Relaxed structures from a DFT study of these cases, among others:
- the reaction Zn* + 2 F* + Sn(acac)2(g) → Zn vacancy + ZnF(acac)(g) + SnF(acac)(g) at a top Zn atom (originally bonded to 5 F) on ZnF2(110)
- the etch reaction ZnF2(s) + Hacac(g) → ZnF(acac)(g) + HF(g) of bulk ZnF2 (P42/mnm)
- the reaction Zn* + F* + Sn(acac)2(g) → Zn(acac)* + SnF(acac)(g) at a top Zn atom (originally bonded to 5 F) on ZnF2(110)
- the reaction Zn* + F* + Hacac(g) → Zn(acac)* + HF(g) at a top Zn atom (originally bonded to 5 F) on ZnF2(110)
- the reaction Zn(acac)* + F* → Zn vacancy + ZnF(acac)(g) at a top Zn atom (originally bonded to 5 F) on ZnF2(110)
- the vacancy left by removing a top Zn atom (originally bonded to 5 F) and 2 F on ZnF2(110)
- a top Zn atom (originally bonded to 5 F) carrying 1 acac (the surface has 1 F fewer) on ZnF2(110)
- the reaction Zn* + 2 F* → Zn vacancy + ZnF2(g) at a top Zn atom (originally bonded to 5 F) on ZnF2(110)

They can include metastable forms and reference structures, such as a clean host or a free molecule. Learned potentials proposed many of the starting structures, and made any amorphous part.

A slab (C5F95H7O2Zn48), relaxed in r2SCAN+rVV10 with the first 40 atoms held:
157
Lattice="13.2354 0 0 6.6177 12.4841 0 0 0 30" pbc="T T F"
F 0.038 0 6
F 6.654 0 6
F 6.655 3.121 6
F 13.273 3.121 6
F 6.655 6.242 6
F 13.272 6.242 6
F 6.656 9.364 6
F 13.272 9.363 6
F 4.474 1.561 6.997
F 11.092 1.561 6.997
F 4.474 4.682 6.997
F 11.091 4.682 6.997
F 4.474 7.803 6.997
F 11.091 7.803 6.997
F 11.091 10.924 6.997
F 17.709 10.924 6.997
Zn 6.56 1.561 7.133
Zn 13.178 1.561 7.133
Zn 6.56 4.682 7.133
Zn 13.178 4.682 7.133
Zn 6.56 7.803 7.133
Zn 13.178 7.803 7.133
Zn 6.56 10.924 7.133
Zn 13.178 10.924 7.133
F 2.024 1.561 7.246
F 8.642 1.561 7.245
F 8.642 4.682 7.246
F 15.259 4.682 7.246
F 8.642 7.803 7.246
F 15.259 7.803 7.245
F 8.642 10.924 7.246
F 15.259 10.924 7.246
Zn 3.267 0 7.312
Zn 9.885 0 7.311
Zn 3.267 3.121 7.311
Zn 9.884 3.121 7.311
Zn 9.884 6.242 7.312
Zn 16.502 6.242 7.311
Zn 9.884 9.363 7.312
Zn 16.502 9.363 7.311
F 6.473 0.001 8.559
F 13.091 -0.001 8.559
F 6.466 3.127 8.557
F 13.086 3.122 8.561
F 6.472 6.242 8.561
F 13.09 6.242 8.564
F 6.466 9.357 8.557
F 13.086 9.362 8.561
F 3.391 0.008 9.259
F 3.395 3.121 9.266
F 10 3.152 9.265
F 3.395 6.242 9.265
F 9.98 6.242 9.289
F 10 9.331 9.264
F 16.63 9.364 9.266
F 16.625 12.477 9.259
F 7.931 1.56 10.449
F 7.931 10.924 10.448
F 1.321 1.568 10.463
Zn 9.926 1.559 10.52
Zn 6.604 3.112 10.55
F 7.921 4.682 10.515
F 14.555 4.679 10.462
F 7.921 7.802 10.516
F 14.555 7.805 10.462
Zn 6.604 9.372 10.549
Zn 9.926 10.925 10.518
F 14.557 10.916 10.463
Zn 0.002 0.003 10.566
Zn 3.304 1.564 10.563
Zn 13.22 3.123 10.564
Zn 3.3 4.682 10.554
Zn 9.918 4.704 10.626
Zn 6.603 6.242 10.555
Zn 13.227 6.242 10.571
Zn 9.918 7.779 10.627
Zn 16.536 7.803 10.554
Zn 13.22 9.361 10.564
Zn 16.539 10.92 10.563
F 18.523 10.935 10.649
Zn 13.238 12.482 10.566
F 5.287 1.549 10.651
F 11.916 1.551 10.651
F 5.287 4.68 10.66
F 11.911 4.687 10.673
F 5.286 7.803 10.659
F 11.911 7.797 10.673
F 11.916 10.933 10.65
F 3.22 0 11.845
F 9.839 -0.001 11.846
F 9.876 3.075 11.821
F 9.876 9.411 11.817
F 3.249 3.129 11.864
F 9.848 6.24 11.943
F 16.471 6.242 11.858
F 16.486 9.355 11.865
F 6.755 0.002 12.574
F 6.652 3.074 12.557
F 13.357 3.11 12.567
F 6.635 6.242 12.582
F 13.398 6.241 12.572
F 6.647 9.411 12.557
F 13.36 9.375 12.566
F 6.754 12.482 12.574
Zn 3.322 0.011 13.795
Zn 3.366 3.129 13.812
Zn 10.019 3.093 13.772
Zn 16.512 6.241 13.804
F 8.69 7.949 13.84
Zn 10.02 9.391 13.767
Zn 16.601 9.353 13.814
Zn 16.558 12.471 13.797
F 11.215 1.515 13.911
F 4.584 1.56 13.936
F 8.692 4.537 13.856
Zn 6.675 4.648 13.913
F 11.201 4.657 13.867
Zn 6.676 7.834 13.912
F 11.203 7.829 13.852
F 17.819 10.921 13.94
F 11.216 10.969 13.909
Zn 6.671 1.558 14.015
Zn 13.29 1.558 13.995
F 4.588 4.721 13.981
Zn 13.239 4.682 13.997
Zn 9.841 6.243 13.99
F 4.589 7.761 13.987
Zn 13.238 7.8 13.997
Zn 6.671 10.924 14.015
Zn 13.29 10.925 13.994
F 2.133 1.577 14.107
F 8.752 1.555 14.108
F 15.361 4.658 14.11
F 15.36 7.826 14.109
F 8.753 10.928 14.108
F 15.368 10.906 14.109
F 6.549 3.145 15.144
F 13.197 3.115 15.139
O 6.97 6.24 15.141
F 13.27 6.241 15.143
F 6.556 9.336 15.144
F 13.194 9.368 15.139
F 6.622 0 15.151
F 6.623 12.482 15.15
O 9.848 6.282 15.919
C 6.841 6.239 16.442
H 4.941 5.313 16.554
H 4.902 7.081 16.569
C 5.435 6.205 16.95
C 9.296 6.303 17.044
C 7.9 6.269 17.321
H 11.211 6.048 17.948
H 5.376 6.195 18.035
C 10.222 6.406 18.224
H 7.641 6.275 18.371
H 10.309 7.462 18.5
H 9.841 5.87 19.093

A slab (C5F95H7O2Zn48), relaxed in r2SCAN+rVV10 with the first 40 atoms held:
157
Lattice="13.2354 0 0 6.6177 12.4841 0 0 0 30" pbc="T T F"
F 0.038 0 6
F 6.654 0 6
F 6.655 3.121 6
F 13.273 3.121 6
F 6.655 6.242 6
F 13.272 6.242 6
F 6.656 9.364 6
F 13.272 9.363 6
F 4.474 1.561 6.997
F 11.092 1.561 6.997
F 4.474 4.682 6.997
F 11.091 4.682 6.997
F 4.474 7.803 6.997
F 11.091 7.803 6.997
F 11.091 10.924 6.997
F 17.709 10.924 6.997
Zn 6.56 1.561 7.133
Zn 13.178 1.561 7.133
Zn 6.56 4.682 7.133
Zn 13.178 4.682 7.133
Zn 6.56 7.803 7.133
Zn 13.178 7.803 7.133
Zn 6.56 10.924 7.133
Zn 13.178 10.924 7.133
F 2.024 1.561 7.246
F 8.642 1.561 7.245
F 8.642 4.682 7.246
F 15.259 4.682 7.246
F 8.642 7.803 7.246
F 15.259 7.803 7.245
F 8.642 10.924 7.246
F 15.259 10.924 7.246
Zn 3.267 0 7.312
Zn 9.885 0 7.311
Zn 3.267 3.121 7.311
Zn 9.884 3.121 7.311
Zn 9.884 6.242 7.312
Zn 16.502 6.242 7.311
Zn 9.884 9.363 7.312
Zn 16.502 9.363 7.311
F 13.082 3.123 8.55
F 6.46 6.264 8.544
F 19.692 12.463 8.541
F 6.468 3.119 8.552
F 13.086 6.243 8.553
F 6.468 9.362 8.565
F 13.087 9.364 8.553
F 13.082 12.482 8.55
F 3.391 3.116 9.259
F 10.012 3.147 9.26
F 3.419 6.249 9.267
F 9.964 6.292 9.298
F 9.952 9.338 9.297
F 16.675 9.365 9.267
F 9.981 12.438 9.269
F 16.66 12.477 9.264
F 7.94 1.547 10.432
F 1.313 1.585 10.397
F 7.927 4.657 10.429
F 14.563 4.688 10.437
F 14.574 7.805 10.423
F 14.574 10.926 10.422
Zn 13.231 0.034 10.498
Zn 3.304 1.552 10.532
Zn 9.922 1.567 10.537
Zn 6.611 6.207 10.498
Zn 13.228 6.253 10.549
Zn 13.232 9.363 10.547
Zn 13.232 12.475 10.548
F 5.29 1.544 10.646
F 11.907 1.582 10.611
Zn 6.611 3.1 10.564
Zn 13.228 3.139 10.557
F 5.28 4.65 10.596
Zn 3.302 4.678 10.561
Zn 9.921 4.71 10.584
F 7.896 7.815 10.6
Zn 16.546 7.801 10.557
Zn 6.604 9.365 10.552
F 7.893 10.912 10.559
Zn 9.924 10.891 10.62
Zn 16.547 10.926 10.558
F 11.916 4.69 10.66
F 5.308 7.815 10.72
Zn 9.923 7.813 10.729
F 11.92 7.807 10.658
F 11.923 10.925 10.659
F 18.545 10.922 10.722
F 3.168 0.039 11.83
F 9.84 3.095 11.83
F 3.225 3.117 11.851
F 9.826 6.187 11.93
F 16.513 6.248 11.869
F 9.853 9.407 11.934
F 16.491 9.364 11.859
F 16.507 12.48 11.863
F 6.802 0.009 12.545
F 13.307 0.174 12.489
F 6.612 6.06 12.476
F 13.452 6.234 12.532
F 13.485 9.382 12.525
F 6.697 3.071 12.571
F 13.379 3.127 12.569
F 6.557 9.397 12.745
F 11.267 7.813 13.572
Zn 6.659 7.624 13.683
F 8.584 7.873 13.705
F 11.22 10.994 13.707
Zn 6.663 11.112 13.718
Zn 3.339 3.105 13.804
Zn 9.952 3.113 13.784
F 11.218 4.618 13.848
Zn 3.349 6.233 13.823
Zn 16.542 9.36 13.804
Zn 9.935 12.453 13.791
Zn 16.583 12.481 13.817
F 4.567 1.547 13.899
F 11.207 1.545 13.945
Zn 13.243 7.814 13.936
Zn 13.246 10.926 13.925
F 8.625 10.959 13.929
Zn 6.651 1.528 13.993
Zn 13.281 1.634 14.044
Zn 6.668 4.608 14.04
F 8.693 4.603 14.013
F 4.58 4.678 13.966
Zn 13.268 4.707 13.954
Zn 9.951 6.257 13.97
F 4.634 7.843 13.98
F 17.867 10.884 13.998
F 8.745 1.545 14.108
F 2.114 1.553 14.131
F 15.365 4.668 14.093
F 15.393 7.783 14.114
Zn 10 9.301 14.054
F 15.39 10.936 14.108
F 6.595 6.284 15.048
F 13.215 6.266 15.098
F 13.23 9.377 15.079
F 13.208 12.45 15.128
F 19.812 12.456 15.077
F 6.554 3.064 15.174
F 13.213 3.18 15.172
O 9.905 6.851 15.77
O 10.103 9.7 15.914
H 11.543 4.92 16.518
C 10.735 6.879 16.739
C 10.859 9.374 16.89
H 12.061 11.116 16.988
C 11.171 5.566 17.315
C 11.18 8.074 17.307
C 11.42 10.535 17.657
H 10.299 5.077 17.758
H 10.6 11.187 17.967
H 11.946 5.673 18.071
H 11.851 7.994 18.15
H 11.993 10.231 18.53

A slab (C5F95H7O2Zn48), relaxed in r2SCAN+rVV10 with the first 40 atoms held:
157
Lattice="13.2354 0 0 6.6177 12.4841 0 0 0 30" pbc="T T F"
F 0.038 0 6
F 6.654 0 6
F 6.655 3.121 6
F 13.273 3.121 6
F 6.655 6.242 6
F 13.272 6.242 6
F 6.656 9.364 6
F 13.272 9.363 6
F 4.474 1.561 6.997
F 11.092 1.561 6.997
F 4.474 4.682 6.997
F 11.091 4.682 6.997
F 4.474 7.803 6.997
F 11.091 7.803 6.997
F 11.091 10.924 6.997
F 17.709 10.924 6.997
Zn 6.56 1.561 7.133
Zn 13.178 1.561 7.133
Zn 6.56 4.682 7.133
Zn 13.178 4.682 7.133
Zn 6.56 7.803 7.133
Zn 13.178 7.803 7.133
Zn 6.56 10.924 7.133
Zn 13.178 10.924 7.133
F 2.024 1.561 7.246
F 8.642 1.561 7.245
F 8.642 4.682 7.246
F 15.259 4.682 7.246
F 8.642 7.803 7.246
F 15.259 7.803 7.245
F 8.642 10.924 7.246
F 15.259 10.924 7.246
Zn 3.267 0 7.312
Zn 9.885 0 7.311
Zn 3.267 3.121 7.311
Zn 9.884 3.121 7.311
Zn 9.884 6.242 7.312
Zn 16.502 6.242 7.311
Zn 9.884 9.363 7.312
Zn 16.502 9.363 7.311
F 13.1 6.235 8.545
F 13.1 9.374 8.549
F 6.459 0.001 8.56
F 13.073 0.007 8.558
F 6.453 3.113 8.558
F 13.068 3.118 8.558
F 6.46 6.243 8.559
F 6.457 9.361 8.558
F 10.01 0.01 9.267
F 3.407 3.111 9.266
F 10.024 3.125 9.266
F 3.39 6.242 9.266
F 10.008 6.272 9.281
F 10.013 9.333 9.277
F 16.628 9.365 9.266
F 10.034 12.479 9.265
F 1.315 1.564 10.441
F 7.933 1.562 10.449
F 7.919 4.669 10.429
F 14.562 4.661 10.416
F 7.924 10.932 10.427
F 14.559 10.929 10.447
Zn 13.239 6.231 10.526
F 7.936 7.805 10.498
F 14.561 7.812 10.462
Zn 13.235 9.368 10.541
Zn 9.923 10.909 10.542
Zn -0.001 0 10.562
Zn 6.616 0.005 10.552
Zn 3.304 1.559 10.556
Zn 9.922 1.565 10.559
Zn 6.607 3.122 10.561
Zn 13.226 3.116 10.554
Zn 3.306 4.678 10.556
Zn 9.917 4.696 10.55
Zn 6.621 6.242 10.556
F 11.941 7.804 10.591
Zn 16.548 7.803 10.554
Zn 6.619 9.367 10.553
Zn 16.544 10.928 10.551
F 5.293 1.558 10.697
F 11.908 1.555 10.694
F 5.283 4.674 10.662
F 11.919 4.679 10.678
F 5.29 7.803 10.659
Zn 9.937 7.799 10.699
F 11.93 10.925 10.694
F 18.52 10.939 10.657
F 3.192 0.007 11.839
F 9.824 3.114 11.849
F 3.215 3.123 11.864
F 9.78 6.159 11.885
F 16.454 6.243 11.861
F 9.816 9.444 11.87
F 16.463 9.368 11.859
F 16.437 12.479 11.866
F 13.513 6.17 12.513
F 6.796 0.02 12.569
F 6.758 3.125 12.575
F 13.385 3.102 12.565
F 6.654 6.209 12.558
F 6.633 9.408 12.553
F 13.49 9.413 12.576
F 6.781 12.479 12.576
F 11.338 7.78 13.164
F 8.685 7.852 13.706
Zn 9.956 0.01 13.81
Zn 3.367 3.111 13.811
Zn 9.956 3.156 13.792
Zn 3.31 6.241 13.806
Zn 13.238 7.764 13.807
Zn 16.603 9.367 13.796
F 11.234 10.944 13.82
Zn 9.914 12.448 13.782
F 4.584 1.524 13.898
F 11.2 1.578 13.901
F 4.58 4.684 13.939
F 11.222 4.696 13.895
Zn 10.011 6.333 13.908
F 4.556 7.783 13.943
Zn 6.676 7.808 13.939
Zn 10.116 9.257 13.884
Zn 13.285 10.948 13.934
F 17.81 10.946 13.935
Zn 6.662 1.575 13.985
Zn 13.282 1.554 13.995
Zn 6.688 4.698 14
Zn 13.287 4.659 13.955
Zn 6.71 10.908 13.997
F 2.137 1.562 14.125
F 8.752 1.567 14.136
F 15.321 7.836 14.137
F 8.773 4.703 14.159
F 15.367 4.675 14.154
F 8.802 10.858 14.174
F 15.356 10.904 14.187
F 6.576 3.126 15.139
F 13.195 3.126 15.14
F 6.66 6.272 15.131
F 13.144 6.272 15.059
F 6.574 9.343 15.125
O 12.874 9.314 15.125
F 13.217 12.476 15.139
F 19.844 12.474 15.134
O 10.488 7.688 15.448
C 12.845 9.234 16.425
C 11.068 7.485 16.565
H 11.313 5.429 16.844
H 14.829 9.86 16.832
H 13.635 11.143 16.883
H 9.653 5.99 17.138
C 12.025 8.358 17.118
C 13.813 10.1 17.158
C 10.707 6.229 17.285
H 12.238 8.234 18.171
H 13.741 9.983 18.236
H 10.945 6.276 18.346

A slab (C5F95H7O2Zn48), relaxed in r2SCAN+rVV10 with the first 40 atoms held:
157
Lattice="13.2354 0 0 6.6177 12.4841 0 0 0 30" pbc="T T F"
F 0.038 0 6
F 6.654 0 6
F 6.655 3.121 6
F 13.273 3.121 6
F 6.655 6.242 6
F 13.272 6.242 6
F 6.656 9.364 6
F 13.272 9.363 6
F 4.474 1.561 6.997
F 11.092 1.561 6.997
F 4.474 4.682 6.997
F 11.091 4.682 6.997
F 4.474 7.803 6.997
F 11.091 7.803 6.997
F 11.091 10.924 6.997
F 17.709 10.924 6.997
Zn 6.56 1.561 7.133
Zn 13.178 1.561 7.133
Zn 6.56 4.682 7.133
Zn 13.178 4.682 7.133
Zn 6.56 7.803 7.133
Zn 13.178 7.803 7.133
Zn 6.56 10.924 7.133
Zn 13.178 10.924 7.133
F 2.024 1.561 7.246
F 8.642 1.561 7.245
F 8.642 4.682 7.246
F 15.259 4.682 7.246
F 8.642 7.803 7.246
F 15.259 7.803 7.245
F 8.642 10.924 7.246
F 15.259 10.924 7.246
Zn 3.267 0 7.312
Zn 9.885 0 7.311
Zn 3.267 3.121 7.311
Zn 9.884 3.121 7.311
Zn 9.884 6.242 7.312
Zn 16.502 6.242 7.311
Zn 9.884 9.363 7.312
Zn 16.502 9.363 7.311
F 6.463 3.101 8.543
F 13.091 6.249 8.549
F 13.069 9.385 8.539
F 13.094 3.117 8.551
F 6.475 6.249 8.555
F 6.459 9.371 8.555
F 13.08 12.478 8.554
F 19.701 12.478 8.551
F 9.961 0.034 9.275
F 3.41 3.111 9.267
F 9.962 3.129 9.292
F 9.986 6.197 9.292
F 3.379 6.253 9.263
F 10.039 9.356 9.267
F 16.594 9.385 9.268
F 10.051 12.472 9.267
F 1.338 1.544 10.423
F 14.565 4.673 10.437
F 14.558 7.795 10.406
F 7.944 10.923 10.436
Zn 13.221 3.11 10.544
Zn 6.607 3.155 10.498
F 7.922 4.706 10.492
Zn 13.224 6.224 10.549
F 7.925 7.83 10.467
Zn 13.222 9.331 10.495
Zn 9.927 10.917 10.548
F 14.511 10.933 10.525
Zn 16.532 10.938 10.542
Zn 6.619 12.482 10.549
Zn 13.216 12.483 10.538
F 7.88 1.539 10.57
F 11.927 1.541 10.649
Zn 3.307 1.56 10.557
Zn 9.922 1.593 10.631
Zn 3.301 4.686 10.559
F 5.275 4.715 10.575
F 11.92 4.672 10.646
Zn 6.609 6.266 10.562
F 5.275 7.834 10.635
Zn 9.917 7.771 10.56
F 11.915 7.791 10.629
Zn 16.535 7.808 10.562
Zn 6.604 9.378 10.557
F 5.296 1.526 10.693
F 11.932 10.933 10.743
F 18.521 10.934 10.659
Zn 9.917 4.656 10.758
F 9.882 9.387 11.85
F 16.407 12.437 11.842
F 3.292 3.116 11.872
F 9.815 3.056 11.925
F 16.477 6.248 11.866
F 9.855 6.322 11.918
F 16.433 9.372 11.865
F 9.865 12.481 11.862
F 13.514 3.079 12.515
F 6.495 3.231 12.47
F 13.452 6.263 12.54
F 13.378 9.238 12.492
F 6.598 6.323 12.562
F 6.71 9.409 12.568
F 6.813 12.448 12.551
F 13.254 12.466 12.775
F 11.298 4.644 13.457
F 11.234 1.542 13.619
F 8.618 4.605 13.594
Zn 6.691 1.748 13.727
Zn 13.286 10.753 13.742
Zn 3.325 0.013 13.804
Zn 9.981 0.074 13.797
Zn 3.359 3.133 13.824
Zn 3.335 6.256 13.818
Zn 9.964 9.362 13.799
Zn 16.549 9.391 13.815
Zn 13.236 1.565 13.922
Zn 13.249 4.649 13.905
Zn 9.949 6.196 13.941
F 11.223 7.854 13.924
F 8.612 1.45 14.016
F 4.652 1.514 14.016
F 4.578 4.692 14.007
Zn 6.683 4.758 13.995
Zn 13.268 7.732 13.998
F 4.557 7.83 13.954
Zn 6.663 7.841 13.995
Zn 6.651 10.944 13.987
F 17.763 10.946 13.968
F 11.266 10.971 13.994
F 2.165 1.582 14.123
F 15.356 4.694 14.089
F 15.344 7.823 14.138
F 8.726 7.852 14.058
F 8.783 10.927 14.125
F 15.278 10.966 14.094
Zn 10.011 3.262 14.203
F 13.209 0.03 15.116
F 6.629 3.109 15.067
F 13.177 3.11 15.085
F 13.167 6.181 15.124
F 6.578 9.403 15.141
F 13.228 9.391 15.079
F 6.633 6.286 15.157
O 9.985 5.2 15.604
O 10.266 2.429 15.922
H 11.492 7.194 16.593
C 10.599 5.28 16.729
C 10.852 2.816 16.984
H 12.183 1.197 17.234
C 10.839 6.648 17.279
H 9.885 7.179 17.335
C 11.007 4.144 17.418
C 11.415 1.708 17.821
H 10.629 0.978 18.028
H 11.303 6.628 18.262
H 11.518 4.293 18.358
H 11.844 2.059 18.757

A molecule (C5FH7O2Zn), relaxed in r2SCAN+rVV10:
16
C5FH7O2Zn
Zn 1.543 1.014 -1.769
F 2.602 1.708 -2.984
O -0.219 1.49 -1.231
C -0.85 0.86 -0.314
C -2.225 1.378 -0.026
C -0.357 -0.235 0.406
C 0.903 -0.825 0.25
C 1.286 -1.995 1.104
O 1.801 -0.451 -0.581
H -2.814 1.354 -0.945
H -2.154 2.425 0.273
H -2.733 0.811 0.749
H -1.009 -0.664 1.152
H 1.543 -2.837 0.458
H 0.496 -2.289 1.79
H 2.186 -1.744 1.667
